Relaxed surfaces of CuIr2S4 (Fd-3m)

Miller indices refer to the conventional cell with roughly a = 9.8 Å. A slab's termination, or an adsorbate's site, needn't be the most stable one. Unless it was free, the lattice is the bulk crystal's, which may come from another functional.

A (100) slab (8 Cu, 16 Ir and 32 S atoms), relaxed in r2SCAN+rVV10 with the first 26 atoms held:
56
Lattice="6.942 0 0 0 13.884 0 0 0 24.1375" pbc="T T F"
S 1.604 1.736 10.748
S 5.338 1.736 10.748
S 1.604 8.678 10.748
S 5.338 8.678 10.748
Ir 0 0 10.842
Ir 0 3.471 10.842
Ir 0 6.942 10.842
Ir 0 10.413 10.842
S 1.604 5.207 10.935
S 5.338 5.207 10.935
S 1.604 12.149 10.935
S 5.338 12.149 10.935
Cu 3.471 1.736 12.069
Cu 3.471 8.678 12.069
S 0 3.603 13.203
S 0 6.81 13.203
S 0 10.545 13.203
S 0 13.752 13.203
Ir 1.736 5.207 13.296
Ir 5.207 5.207 13.296
Ir 1.736 12.149 13.296
Ir 5.207 12.149 13.296
S 3.471 3.603 13.389
S 3.471 6.81 13.389
S 3.471 10.545 13.389
S 3.471 13.752 13.389
Cu 0 12.149 7.873
S 3.471 0.205 8.369
S 0 0.279 8.413
S 0 3.371 8.408
S 3.471 3.357 8.414
S 0 7.042 8.408
S 3.471 7.056 8.414
S 0 10.134 8.413
S 3.471 10.208 8.369
Ir 1.805 1.807 8.517
Ir 5.137 1.807 8.517
Ir 1.805 8.606 8.517
Ir 5.137 8.606 8.517
Cu 3.471 12.149 9.584
Cu 3.471 5.207 9.672
Cu 0 1.738 14.508
Cu 0 8.675 14.508
Ir 3.471 0.109 15.634
Ir 3.471 3.44 15.61
Ir 3.471 6.973 15.61
Ir 3.471 10.304 15.634
S 1.893 1.761 15.748
S 5.049 1.761 15.748
S 1.887 5.207 15.734
S 5.055 5.207 15.734
S 1.893 8.652 15.748
S 5.049 8.652 15.748
S 1.978 12.149 15.718
S 4.964 12.149 15.718
Cu 0 12.149 16.348

A (100) slab with H added as an adsorbate (8 Cu, 1 H, 16 Ir and 32 S atoms), relaxed in r2SCAN+rVV10 with the first 41 atoms held:
57
Lattice="6.942 0 0 0 13.884 0 0 0 24.1375" pbc="T T F"
Cu 0 12.149 6.623
S 3.471 0.205 7.119
S 3.471 10.208 7.119
S 0 0.279 7.163
S 0 3.371 7.158
S 3.471 3.357 7.164
S 0 7.042 7.158
S 3.471 7.056 7.164
S 0 10.134 7.163
Ir 1.805 1.807 7.267
Ir 5.137 1.807 7.267
Ir 1.805 8.606 7.267
Ir 5.137 8.606 7.267
Cu 3.471 12.149 8.334
Cu 3.471 5.207 8.422
S 1.604 1.736 9.498
S 5.338 1.736 9.498
S 1.604 8.678 9.498
S 5.338 8.678 9.498
Ir 0 0 9.592
Ir 0 3.471 9.592
Ir 0 6.942 9.592
Ir 0 10.413 9.592
S 1.604 5.207 9.685
S 5.338 5.207 9.685
S 1.604 12.149 9.685
S 5.338 12.149 9.685
Cu 3.471 1.736 10.819
Cu 3.471 8.678 10.819
S 0 3.603 11.953
Ir 1.736 5.207 12.046
Ir 5.207 5.207 12.046
S 0 6.81 11.953
S 0 10.545 11.953
Ir 1.736 12.149 12.046
Ir 5.207 12.149 12.046
S 0 13.752 11.953
S 3.471 3.603 12.139
S 3.471 6.81 12.139
S 3.471 10.545 12.139
S 3.471 13.752 12.139
Cu 0.003 1.739 13.265
Cu 0.001 8.693 13.307
Ir 3.472 6.994 14.332
Ir 3.473 0.083 14.377
Ir 3.473 3.451 14.36
S 1.982 12.124 14.446
S 4.963 12.124 14.446
S 1.909 1.756 14.484
S 5.037 1.756 14.483
S 1.887 5.207 14.498
S 5.058 5.207 14.499
S 1.89 8.624 14.603
S 5.055 8.625 14.603
Ir 3.472 10.299 14.627
Cu 0.001 12.177 15.088
H 3.472 10.366 16.209

A (100) slab with H added as an adsorbate (8 Cu, 1 H, 16 Ir and 32 S atoms), relaxed in r2SCAN+rVV10 with the first 41 atoms held:
57
Lattice="6.942 0 0 0 13.884 0 0 0 24.1375" pbc="T T F"
Cu 0 12.149 6.54
S 1.893 1.761 7.14
S 5.049 1.761 7.14
S 1.893 8.652 7.14
S 5.049 8.652 7.14
S 1.887 5.207 7.154
S 5.055 5.207 7.154
S 1.978 12.149 7.17
S 4.964 12.149 7.17
Ir 3.471 0.109 7.254
Ir 3.471 3.44 7.278
Ir 3.471 6.973 7.278
Ir 3.471 10.304 7.254
Cu 0 1.738 8.379
Cu 0 8.675 8.379
S 3.471 3.603 9.498
S 3.471 6.81 9.498
S 3.471 10.545 9.498
S 3.471 13.752 9.498
Ir 1.736 5.207 9.592
Ir 5.207 5.207 9.592
Ir 1.736 12.149 9.592
Ir 5.207 12.149 9.592
S 0 3.603 9.685
S 0 6.81 9.685
S 0 10.545 9.685
S 0 13.752 9.685
Cu 3.471 1.736 10.819
Cu 3.471 8.678 10.819
Ir 0 0 12.046
Ir 0 3.471 12.046
S 1.604 5.207 11.953
S 5.338 5.207 11.953
Ir 0 6.942 12.046
Ir 0 10.413 12.046
S 1.604 12.149 11.953
S 5.338 12.149 11.953
S 1.604 1.736 12.139
S 5.338 1.736 12.139
S 1.604 8.678 12.139
S 5.338 8.678 12.139
Cu 3.471 5.198 13.222
Cu 3.471 12.023 13.232
Ir 1.778 1.84 14.402
Ir 5.163 1.84 14.402
Ir 1.815 8.596 14.373
Ir 5.127 8.596 14.373
S 3.471 0.169 14.469
S 0 0.291 14.489
S 0 3.385 14.455
S 3.471 3.357 14.529
S 3.471 7.037 14.512
S 0 7.059 14.469
S 0 10.123 14.472
S 3.471 10.226 14.614
Cu 0 12.147 14.971
H 3.47 13.627 15.753

A (100) slab with H added as an adsorbate (8 Cu, 1 H, 16 Ir and 32 S atoms), relaxed in r2SCAN+rVV10 with the first 41 atoms held:
57
Lattice="6.942 0 0 0 13.884 0 0 0 24.1375" pbc="T T F"
Cu 0 12.149 6.623
S 3.471 0.205 7.119
S 3.471 10.208 7.119
S 0 0.279 7.163
S 0 3.371 7.158
S 3.471 3.357 7.164
S 0 7.042 7.158
S 3.471 7.056 7.164
S 0 10.134 7.163
Ir 1.805 1.807 7.267
Ir 5.137 1.807 7.267
Ir 1.805 8.606 7.267
Ir 5.137 8.606 7.267
Cu 3.471 12.149 8.334
Cu 3.471 5.207 8.422
S 1.604 1.736 9.498
S 5.338 1.736 9.498
S 1.604 8.678 9.498
S 5.338 8.678 9.498
Ir 0 0 9.592
Ir 0 3.471 9.592
Ir 0 6.942 9.592
Ir 0 10.413 9.592
S 1.604 5.207 9.685
S 5.338 5.207 9.685
S 1.604 12.149 9.685
S 5.338 12.149 9.685
Cu 3.471 1.736 10.819
Cu 3.471 8.678 10.819
S 0 3.603 11.953
Ir 1.736 5.207 12.046
Ir 5.207 5.207 12.046
S 0 6.81 11.953
S 0 10.545 11.953
Ir 1.736 12.149 12.046
Ir 5.207 12.149 12.046
S 0 13.752 11.953
S 3.471 3.603 12.139
S 3.471 6.81 12.139
S 3.471 10.545 12.139
S 3.471 13.752 12.139
Cu 0.013 1.733 13.199
Cu 6.829 8.678 13.225
Ir 3.478 0.319 14.391
Ir 3.482 3.176 14.367
Ir 3.485 6.855 14.398
Ir 3.491 10.391 14.433
S 4.943 12.254 14.446
S 1.95 5.055 14.476
S 4.994 5.078 14.458
S 1.912 8.653 14.454
S 2.012 12.273 14.46
S 4.992 8.642 14.567
S 1.708 1.741 14.685
S 5.254 1.742 14.681
Cu 0.004 12.42 15.029
H 1.462 8.661 15.73

A (100) slab with S added as an adsorbate (8 Cu, 16 Ir and 33 S atoms), relaxed in r2SCAN+rVV10 with the first 41 atoms held:
57
Lattice="6.942 0 0 0 13.884 0 0 0 24.1375" pbc="T T F"
Cu 0 12.149 6.623
S 3.471 0.205 7.119
S 3.471 10.208 7.119
S 0 0.279 7.163
S 0 3.371 7.158
S 3.471 3.357 7.164
S 0 7.042 7.158
S 3.471 7.056 7.164
S 0 10.134 7.163
Ir 1.805 1.807 7.267
Ir 5.137 1.807 7.267
Ir 1.805 8.606 7.267
Ir 5.137 8.606 7.267
Cu 3.471 12.149 8.334
Cu 3.471 5.207 8.422
S 1.604 1.736 9.498
S 5.338 1.736 9.498
S 1.604 8.678 9.498
S 5.338 8.678 9.498
Ir 0 0 9.592
Ir 0 3.471 9.592
Ir 0 6.942 9.592
Ir 0 10.413 9.592
S 1.604 5.207 9.685
S 5.338 5.207 9.685
S 1.604 12.149 9.685
S 5.338 12.149 9.685
Cu 3.471 1.736 10.819
Cu 3.471 8.678 10.819
S 0 3.603 11.953
Ir 1.736 5.207 12.046
Ir 5.207 5.207 12.046
S 0 6.81 11.953
S 0 10.545 11.953
Ir 1.736 12.149 12.046
Ir 5.207 12.149 12.046
S 0 13.752 11.953
S 3.471 3.603 12.139
S 3.471 6.81 12.139
S 3.471 10.545 12.139
S 3.471 13.752 12.139
Cu 6.716 1.724 13.237
Cu 0.053 8.688 13.261
S 1.747 1.839 14.429
Ir 3.409 3.505 14.399
Ir 3.499 7.02 14.354
Ir 3.538 10.361 14.377
S 1.909 12.105 14.382
Ir 3.363 0.089 14.458
S 5.036 5.199 14.464
S 1.864 5.298 14.506
S 1.972 8.726 14.488
S 5.108 8.681 14.497
S 5.068 12.328 14.521
S 4.923 1.798 14.648
Cu 0.095 13.147 15.281
S 1.772 0.743 16.195

A (100) slab with S added as an adsorbate (8 Cu, 16 Ir and 33 S atoms), relaxed in r2SCAN+rVV10 with the first 41 atoms held:
57
Lattice="6.942 0 0 0 13.884 0 0 0 24.1375" pbc="T T F"
Cu 0 12.149 6.623
S 3.471 0.205 7.119
S 3.471 10.208 7.119
S 0 0.279 7.163
S 0 3.371 7.158
S 3.471 3.357 7.164
S 0 7.042 7.158
S 3.471 7.056 7.164
S 0 10.134 7.163
Ir 1.805 1.807 7.267
Ir 5.137 1.807 7.267
Ir 1.805 8.606 7.267
Ir 5.137 8.606 7.267
Cu 3.471 12.149 8.334
Cu 3.471 5.207 8.422
S 1.604 1.736 9.498
S 5.338 1.736 9.498
S 1.604 8.678 9.498
S 5.338 8.678 9.498
Ir 0 0 9.592
Ir 0 3.471 9.592
Ir 0 6.942 9.592
Ir 0 10.413 9.592
S 1.604 5.207 9.685
S 5.338 5.207 9.685
S 1.604 12.149 9.685
S 5.338 12.149 9.685
Cu 3.471 1.736 10.819
Cu 3.471 8.678 10.819
S 0 3.603 11.953
Ir 1.736 5.207 12.046
Ir 5.207 5.207 12.046
S 0 6.81 11.953
S 0 10.545 11.953
Ir 1.736 12.149 12.046
Ir 5.207 12.149 12.046
S 0 13.752 11.953
S 3.471 3.603 12.139
S 3.471 6.81 12.139
S 3.471 10.545 12.139
S 3.471 13.752 12.139
Cu 6.791 1.73 13.24
Cu 0.006 8.683 13.258
Ir 3.44 3.497 14.385
Ir 3.471 7.01 14.356
Ir 3.473 10.346 14.381
S 1.943 12.161 14.409
Ir 3.419 0.127 14.48
S 5.051 5.225 14.463
S 1.869 5.266 14.51
S 1.906 8.691 14.487
S 5.055 8.682 14.497
S 4.945 12.228 14.484
S 1.797 1.844 14.565
S 4.983 1.815 14.598
Cu 6.929 12.313 15.146
S 2.217 0.924 16.361

A (100) slab with S added as an adsorbate (8 Cu, 16 Ir and 33 S atoms), relaxed in r2SCAN+rVV10 with the first 41 atoms held:
57
Lattice="6.942 0 0 0 13.884 0 0 0 24.1375" pbc="T T F"
Cu 0 12.149 6.54
S 1.893 1.761 7.14
S 5.049 1.761 7.14
S 1.893 8.652 7.14
S 5.049 8.652 7.14
S 1.887 5.207 7.154
S 5.055 5.207 7.154
S 1.978 12.149 7.17
S 4.964 12.149 7.17
Ir 3.471 0.109 7.254
Ir 3.471 3.44 7.278
Ir 3.471 6.973 7.278
Ir 3.471 10.304 7.254
Cu 0 1.738 8.379
Cu 0 8.675 8.379
S 3.471 3.603 9.498
S 3.471 6.81 9.498
S 3.471 10.545 9.498
S 3.471 13.752 9.498
Ir 1.736 5.207 9.592
Ir 5.207 5.207 9.592
Ir 1.736 12.149 9.592
Ir 5.207 12.149 9.592
S 0 3.603 9.685
S 0 6.81 9.685
S 0 10.545 9.685
S 0 13.752 9.685
Cu 3.471 1.736 10.819
Cu 3.471 8.678 10.819
Ir 0 0 12.046
Ir 0 3.471 12.046
S 1.604 5.207 11.953
S 5.338 5.207 11.953
Ir 0 6.942 12.046
Ir 0 10.413 12.046
S 1.604 12.149 11.953
S 5.338 12.149 11.953
S 1.604 1.736 12.139
S 5.338 1.736 12.139
S 1.604 8.678 12.139
S 5.338 8.678 12.139
Cu 3.469 5.186 13.235
Cu 3.465 12.01 13.25
S 0.04 0.259 14.428
Ir 5.207 1.814 14.396
Ir 1.813 8.598 14.373
Ir 5.135 8.602 14.37
Ir 1.833 1.802 14.472
S 3.525 3.338 14.497
S 0.063 3.362 14.475
S 3.478 7.044 14.487
S 0.002 7.058 14.473
S 0.012 10.142 14.475
S 3.581 0.148 14.588
S 3.471 10.211 14.619
Cu 0.118 12.149 15.075
S 2.638 0.641 16.354

A (100) slab (8 Cu, 16 Ir and 32 S atoms), relaxed in r2SCAN+rVV10 with the first 41 atoms held:
56
Lattice="6.942 0 0 0 13.884 0 0 0 24.1375" pbc="T T F"
Cu 0 12.149 6.623
S 3.471 0.205 7.119
S 3.471 10.208 7.119
S 0 0.279 7.163
S 0 3.371 7.158
S 3.471 3.357 7.164
S 0 7.042 7.158
S 3.471 7.056 7.164
S 0 10.134 7.163
Ir 1.805 1.807 7.267
Ir 5.137 1.807 7.267
Ir 1.805 8.606 7.267
Ir 5.137 8.606 7.267
Cu 3.471 12.149 8.334
Cu 3.471 5.207 8.422
S 1.604 1.736 9.498
S 5.338 1.736 9.498
S 1.604 8.678 9.498
S 5.338 8.678 9.498
Ir 0 0 9.592
Ir 0 3.471 9.592
Ir 0 6.942 9.592
Ir 0 10.413 9.592
S 1.604 5.207 9.685
S 5.338 5.207 9.685
S 1.604 12.149 9.685
S 5.338 12.149 9.685
Cu 3.471 1.736 10.819
Cu 3.471 8.678 10.819
S 0 3.603 11.953
Ir 1.736 5.207 12.046
Ir 5.207 5.207 12.046
S 0 6.81 11.953
S 0 10.545 11.953
Ir 1.736 12.149 12.046
Ir 5.207 12.149 12.046
S 0 13.752 11.953
S 3.471 3.603 12.139
S 3.471 6.81 12.139
S 3.471 10.545 12.139
S 3.471 13.752 12.139
Cu 0 1.735 13.194
Cu 0 8.674 13.295
Ir 3.471 0.318 14.39
Ir 3.471 3.182 14.368
Ir 3.469 6.88 14.37
Ir 3.472 10.356 14.394
S 1.944 5.066 14.471
S 4.998 5.068 14.47
S 1.949 8.642 14.468
S 4.993 8.641 14.468
S 2.002 12.262 14.459
S 4.939 12.262 14.459
S 1.701 1.744 14.675
S 5.241 1.744 14.674
Cu 0 12.434 15.03

A (100) slab (8 Cu, 16 Ir and 32 S atoms), relaxed in HSE06+D4 with the first 41 atoms held:
56
Lattice="6.942 0 0 0 13.884 0 0 0 24.1375" pbc="T T F"
Cu 0 12.149 6.623
S 3.471 0.205 7.119
S 3.471 10.208 7.119
S 0 0.279 7.163
S 0 3.371 7.158
S 3.471 3.357 7.164
S 0 7.042 7.158
S 3.471 7.056 7.164
S 0 10.134 7.163
Ir 1.805 1.807 7.267
Ir 5.137 1.807 7.267
Ir 1.805 8.606 7.267
Ir 5.137 8.606 7.267
Cu 3.471 12.149 8.334
Cu 3.471 5.207 8.422
S 1.604 1.736 9.498
S 5.338 1.736 9.498
S 1.604 8.678 9.498
S 5.338 8.678 9.498
Ir 0 0 9.592
Ir 0 3.471 9.592
Ir 0 6.942 9.592
Ir 0 10.413 9.592
S 1.604 5.207 9.685
S 5.338 5.207 9.685
S 1.604 12.149 9.685
S 5.338 12.149 9.685
Cu 3.471 1.736 10.819
Cu 3.471 8.678 10.819
S 0 3.603 11.953
Ir 1.736 5.207 12.046
Ir 5.207 5.207 12.046
S 0 6.81 11.953
S 0 10.545 11.953
Ir 1.736 12.149 12.046
Ir 5.207 12.149 12.046
S 0 13.752 11.953
S 3.471 3.603 12.139
S 3.471 6.81 12.139
S 3.471 10.545 12.139
S 3.471 13.752 12.139
Cu 0 1.739 13.275
Cu 0 8.674 13.275
Ir 3.471 3.456 14.342
Ir 3.471 6.957 14.342
Ir 3.471 0.097 14.371
S 1.94 1.767 14.425
S 5.002 1.767 14.425
S 1.94 8.646 14.425
S 5.002 8.646 14.425
Ir 3.471 10.316 14.371
S 1.984 12.149 14.431
S 4.958 12.149 14.431
S 1.882 5.207 14.466
S 5.06 5.207 14.466
Cu 0 12.149 15.092

A (100) slab with H added as an adsorbate (8 Cu, 1 H, 16 Ir and 32 S atoms), relaxed in HSE06+D4 with the first 41 atoms held:
57
Lattice="6.942 0 0 0 13.884 0 0 0 24.1375" pbc="T T F"
Cu 0 12.149 6.623
S 3.471 0.205 7.119
S 3.471 10.208 7.119
S 0 0.279 7.163
S 0 3.371 7.158
S 3.471 3.357 7.164
S 0 7.042 7.158
S 3.471 7.056 7.164
S 0 10.134 7.163
Ir 1.805 1.807 7.267
Ir 5.137 1.807 7.267
Ir 1.805 8.606 7.267
Ir 5.137 8.606 7.267
Cu 3.471 12.149 8.334
Cu 3.471 5.207 8.422
S 1.604 1.736 9.498
S 5.338 1.736 9.498
S 1.604 8.678 9.498
S 5.338 8.678 9.498
Ir 0 0 9.592
Ir 0 3.471 9.592
Ir 0 6.942 9.592
Ir 0 10.413 9.592
S 1.604 5.207 9.685
S 5.338 5.207 9.685
S 1.604 12.149 9.685
S 5.338 12.149 9.685
Cu 3.471 1.736 10.819
Cu 3.471 8.678 10.819
S 0 3.603 11.953
Ir 1.736 5.207 12.046
Ir 5.207 5.207 12.046
S 0 6.81 11.953
S 0 10.545 11.953
Ir 1.736 12.149 12.046
Ir 5.207 12.149 12.046
S 0 13.752 11.953
S 3.471 3.603 12.139
S 3.471 6.81 12.139
S 3.471 10.545 12.139
S 3.471 13.752 12.139
Cu 0.013 1.735 13.163
Cu 6.813 8.677 13.223
Ir 3.48 3.16 14.348
Ir 3.48 0.335 14.369
S 1.955 5.034 14.44
S 4.973 5.065 14.422
Ir 3.471 6.849 14.382
S 1.931 8.656 14.428
Ir 3.488 10.402 14.416
S 2.025 12.29 14.418
S 4.928 12.27 14.41
S 5.25 1.748 14.645
S 4.959 8.64 14.559
S 1.713 1.743 14.65
Cu 0.005 12.425 15.022
H 1.493 8.662 15.702

A (100) slab (8 Cu, 16 Ir and 32 S atoms), relaxed in HSE06+D4 with the first 41 atoms held:
56
Lattice="6.942 0 0 0 13.884 0 0 0 24.1375" pbc="T T F"
Cu 0 12.149 6.54
S 1.893 1.761 7.14
S 5.049 1.761 7.14
S 1.893 8.652 7.14
S 5.049 8.652 7.14
S 1.887 5.207 7.154
S 5.055 5.207 7.154
S 1.978 12.149 7.17
S 4.964 12.149 7.17
Ir 3.471 0.109 7.254
Ir 3.471 3.44 7.278
Ir 3.471 6.973 7.278
Ir 3.471 10.304 7.254
Cu 0 1.738 8.379
Cu 0 8.675 8.379
S 3.471 3.603 9.498
S 3.471 6.81 9.498
S 3.471 10.545 9.498
S 3.471 13.752 9.498
Ir 1.736 5.207 9.592
Ir 5.207 5.207 9.592
Ir 1.736 12.149 9.592
Ir 5.207 12.149 9.592
S 0 3.603 9.685
S 0 6.81 9.685
S 0 10.545 9.685
S 0 13.752 9.685
Cu 3.471 1.736 10.819
Cu 3.471 8.678 10.819
Ir 0 0 12.046
Ir 0 3.471 12.046
S 1.604 5.207 11.953
S 5.338 5.207 11.953
Ir 0 6.942 12.046
Ir 0 10.413 12.046
S 1.604 12.149 11.953
S 5.338 12.149 11.953
S 1.604 1.736 12.139
S 5.338 1.736 12.139
S 1.604 8.678 12.139
S 5.338 8.678 12.139
Cu 3.471 5.207 13.23
Cu 3.471 12.149 13.323
S 0 0.291 14.436
Ir 1.791 1.81 14.358
Ir 5.151 1.81 14.358
S 3.471 3.322 14.411
S 3.471 7.091 14.411
Ir 1.791 8.603 14.358
Ir 5.151 8.603 14.358
S 0 10.122 14.436
S 3.471 0.255 14.467
S 0 3.377 14.453
S 0 7.036 14.453
S 3.471 10.158 14.467
Cu 0 12.149 15.002

A (100) slab with S added as an adsorbate (8 Cu, 16 Ir and 33 S atoms), relaxed in HSE06+D4 with the first 41 atoms held:
57
Lattice="6.942 0 0 0 13.884 0 0 0 24.1375" pbc="T T F"
Cu 0 12.149 6.54
S 1.893 1.761 7.14
S 5.049 1.761 7.14
S 1.893 8.652 7.14
S 5.049 8.652 7.14
S 1.887 5.207 7.154
S 5.055 5.207 7.154
S 1.978 12.149 7.17
S 4.964 12.149 7.17
Ir 3.471 0.109 7.254
Ir 3.471 3.44 7.278
Ir 3.471 6.973 7.278
Ir 3.471 10.304 7.254
Cu 0 1.738 8.379
Cu 0 8.675 8.379
S 3.471 3.603 9.498
S 3.471 6.81 9.498
S 3.471 10.545 9.498
S 3.471 13.752 9.498
Ir 1.736 5.207 9.592
Ir 5.207 5.207 9.592
Ir 1.736 12.149 9.592
Ir 5.207 12.149 9.592
S 0 3.603 9.685
S 0 6.81 9.685
S 0 10.545 9.685
S 0 13.752 9.685
Cu 3.471 1.736 10.819
Cu 3.471 8.678 10.819
Ir 0 0 12.046
Ir 0 3.471 12.046
S 1.604 5.207 11.953
S 5.338 5.207 11.953
Ir 0 6.942 12.046
Ir 0 10.413 12.046
S 1.604 12.149 11.953
S 5.338 12.149 11.953
S 1.604 1.736 12.139
S 5.338 1.736 12.139
S 1.604 8.678 12.139
S 5.338 8.678 12.139
Cu 3.47 5.183 13.234
Cu 3.465 11.993 13.25
Ir 1.803 8.583 14.347
S 0.052 0.287 14.405
Ir 1.846 1.821 14.447
Ir 5.229 1.82 14.387
S 3.523 3.306 14.426
S 0.072 3.372 14.447
S 3.476 7.06 14.449
S 6.94 7.06 14.443
Ir 5.143 8.587 14.353
S 0.009 10.129 14.429
S 3.584 0.182 14.539
S 3.466 10.169 14.622
Cu 0.096 12.153 15.05
S 2.649 0.63 16.297
